Relaxed structures: La2PtGe3

In La2PtGe3, a fraction x of the Ge atoms was replaced by Si. Every composition used one cell of 12 atoms with 6 of these sites, and the atoms and the lattice relaxed.

La2PtGe3 (Pmm2), relaxed in r2SCAN+SOC:
{"group": "Pmm2", "cell": {"a": 4.314, "b": 4.421, "c": 7.326}, "sites": [["Ge", "1c", 0.5, 0, 0.6598], ["Ge", "1d", 0.5, 0.5, 0.171], ["Ge", "1d", 0.5, 0.5, 0.8286], ["La", "1a", 0, 0, 0.0011], ["La", "1b", 0, 0.5, 0.4958], ["Pt", "1c", 0.5, 0, 0.3243]]}

La4Pt2SiGe5 (Fmm2), relaxed in PBEsol:
{"group": "Fmm2", "cell": {"a": 8.436, "b": 8.691, "c": 14.591}, "sites": [["Ge", "4a", 0, 0, 0.4194], ["Ge", "8c", 0, 0.2445, 0.8363], ["Ge", "8c", 0, 0.2483, 0.1657], ["La", "8b", 0.25, 0.25, 0.0024], ["La", "8d", 0.2497, 0, 0.7508], ["Pt", "4a", 0, 0, 0.0816], ["Pt", "4a", 0, 0, 0.5874], ["Si", "4a", 0, 0, 0.9207]]}

La4Pt2SiGe5 (Fmm2), relaxed in HSE06:
{"group": "Fmm2", "cell": {"a": 8.597, "b": 8.748, "c": 14.616}, "sites": [["Ge", "4a", 0, 0, 0.42], ["Ge", "8c", 0, 0.2446, 0.8363], ["Ge", "8c", 0, 0.2484, 0.1648], ["La", "8b", 0.25, 0.25, 0.0016], ["La", "8d", 0.2497, 0, 0.7515], ["Pt", "4a", 0, 0, 0.0819], ["Pt", "4a", 0, 0, 0.5879], ["Si", "4a", 0, 0, 0.9213]]}

La2PtSi2Ge (Pmm2), relaxed in r2SCAN:
{"group": "Pmm2", "cell": {"a": 4.264, "b": 4.377, "c": 7.219}, "sites": [["Ge", "1d", 0.5, 0.5, 0.1671], ["La", "1a", 0, 0, 0.0041], ["La", "1c", 0.5, 0, 0.5018], ["Pt", "1b", 0, 0.5, 0.6745], ["Si", "1b", 0, 0.5, 0.3455], ["Si", "1d", 0.5, 0.5, 0.8265]]}

La2PtSi2Ge (Pmm2), relaxed in PBEsol:
{"group": "Pmm2", "cell": {"a": 4.232, "b": 4.282, "c": 7.188}, "sites": [["Ge", "1c", 0.5, 0, 0.1672], ["La", "1b", 0, 0.5, 0.0041], ["La", "1d", 0.5, 0.5, 0.5023], ["Pt", "1a", 0, 0, 0.674], ["Si", "1a", 0, 0, 0.3443], ["Si", "1c", 0.5, 0, 0.8276]]}

La2PtSi2Ge (Pmm2), relaxed in r2SCAN+SOC:
{"group": "Pmm2", "cell": {"a": 4.26, "b": 4.38, "c": 7.212}, "sites": [["Ge", "1d", 0.5, 0.5, 0.1672], ["La", "1a", 0, 0, 0.0034], ["La", "1c", 0.5, 0, 0.5021], ["Pt", "1b", 0, 0.5, 0.6747], ["Si", "1b", 0, 0.5, 0.3459], ["Si", "1d", 0.5, 0.5, 0.8261]]}

La2PtSi2Ge (Pmm2), relaxed in HSE06:
{"group": "Pmm2", "cell": {"a": 4.257, "b": 4.348, "c": 7.207}, "sites": [["Ge", "1c", 0.5, 0, 0.1667], ["La", "1b", 0, 0.5, 0.0051], ["La", "1d", 0.5, 0.5, 0.5012], ["Pt", "1a", 0, 0, 0.6749], ["Si", "1a", 0, 0, 0.3459], ["Si", "1c", 0.5, 0, 0.8257]]}

La4Pt2Si5Ge (Fmm2), relaxed in PBEsol:
{"group": "Fmm2", "cell": {"a": 8.402, "b": 8.567, "c": 14.337}, "sites": [["Ge", "4a", 0, 0, 0.9165], ["La", "8b", 0.25, 0.25, 0.4972], ["La", "8c", 0, 0.2488, 0.7489], ["Pt", "8d", 0.2494, 0, 0.6638], ["Si", "4a", 0, 0, 0.0862], ["Si", "4a", 0, 0, 0.4163], ["Si", "4a", 0, 0, 0.5828], ["Si", "8d", 0.2445, 0, 0.3294]]}

La4Pt2Si5Ge (Fmm2), relaxed in HSE06:
{"group": "Fmm2", "cell": {"a": 8.461, "b": 8.693, "c": 14.365}, "sites": [["Ge", "4a", 0, 0, 0.9169], ["La", "8b", 0.25, 0.25, 0.4969], ["La", "8c", 0, 0.2486, 0.7494], ["Pt", "8d", 0.2496, 0, 0.6633], ["Si", "4a", 0, 0, 0.0872], ["Si", "4a", 0, 0, 0.4165], ["Si", "4a", 0, 0, 0.5836], ["Si", "8d", 0.2444, 0, 0.3286]]}

La2PtSi3 (Pmm2), relaxed in r2SCAN:
{"group": "Pmm2", "cell": {"a": 4.198, "b": 4.383, "c": 7.181}, "sites": [["La", "1a", 0, 0, 0.0068], ["La", "1c", 0.5, 0, 0.5022], ["Pt", "1b", 0, 0.5, 0.671], ["Si", "1b", 0, 0.5, 0.339], ["Si", "1d", 0.5, 0.5, 0.1668], ["Si", "1d", 0.5, 0.5, 0.8338]]}

La2PtSi3 (Pmm2), relaxed in PBEsol:
{"group": "Pmm2", "cell": {"a": 4.17, "b": 4.286, "c": 7.148}, "sites": [["La", "1a", 0, 0, 0.0068], ["La", "1c", 0.5, 0, 0.5019], ["Pt", "1b", 0, 0.5, 0.671], ["Si", "1b", 0, 0.5, 0.3383], ["Si", "1d", 0.5, 0.5, 0.1672], ["Si", "1d", 0.5, 0.5, 0.8344]]}

La2PtSi3 (Pmm2), relaxed in r2SCAN+SOC:
{"group": "Pmm2", "cell": {"a": 4.197, "b": 4.384, "c": 7.172}, "sites": [["La", "1a", 0, 0, 0.0061], ["La", "1c", 0.5, 0, 0.5026], ["Pt", "1b", 0, 0.5, 0.6713], ["Si", "1b", 0, 0.5, 0.3393], ["Si", "1d", 0.5, 0.5, 0.167], ["Si", "1d", 0.5, 0.5, 0.8332]]}

La2PtSi3 (Pmm2), relaxed in HSE06:
{"group": "Pmm2", "cell": {"a": 4.197, "b": 4.348, "c": 7.163}, "sites": [["La", "1a", 0, 0, 0.0077], ["La", "1c", 0.5, 0, 0.5011], ["Pt", "1b", 0, 0.5, 0.6718], ["Si", "1b", 0, 0.5, 0.3397], ["Si", "1d", 0.5, 0.5, 0.1664], ["Si", "1d", 0.5, 0.5, 0.8328]]}
